Relaxed structures from a DFT study of (bis(trimethylsilyl)amido)diethylindium adsorbed on hydroxylated α-Al2O3(0001), with 15.3 bridging OH per nm²

They can include metastable forms and reference structures, such as a clean host or a free molecule. Learned potentials proposed many of the starting structures, and made any amorphous part.

The free adsorbate (C10H28InNSi2), relaxed in r2SCAN+rVV10:
42
C10H28InNSi2
In 1.576 0.238 -0.306
C 1.957 -1.656 2.119
C 2.779 -0.755 1.204
H 2.568 -2.086 2.918
H 1.131 -1.116 2.587
H 1.513 -2.489 1.569
H 3.273 0.039 1.773
H 3.575 -1.311 0.704
C 3.369 2.075 -2.136
C 1.955 1.515 -2.018
H 3.483 2.709 -3.021
H 4.115 1.281 -2.211
H 3.639 2.684 -1.27
H 1.69 0.925 -2.901
H 1.212 2.315 -1.958
C -1.724 -2.711 0.681
Si -1.12 -1.516 -0.631
C -2.534 -1.226 -1.828
C 0.292 -2.346 -1.573
N -0.494 -0.065 0.013
Si -1.262 1.236 0.808
C 0.106 2.312 1.543
C -2.268 2.315 -0.35
C -2.386 0.672 2.197
H -2.053 -3.655 0.239
H -2.57 -2.293 1.232
H -0.94 -2.935 1.408
H -2.245 -0.538 -2.626
H -2.867 -2.16 -2.29
H -3.396 -0.791 -1.316
H 1.147 -2.571 -0.924
H -0.02 -3.301 -2.004
H 0.643 -1.729 -2.407
H -0.307 3.166 2.086
H 0.726 1.754 2.252
H 0.761 2.739 0.772
H -3.085 1.75 -0.804
H -2.707 3.17 0.173
H -1.649 2.702 -1.164
H -1.856 0.032 2.905
H -2.794 1.523 2.749
H -3.234 0.101 1.809
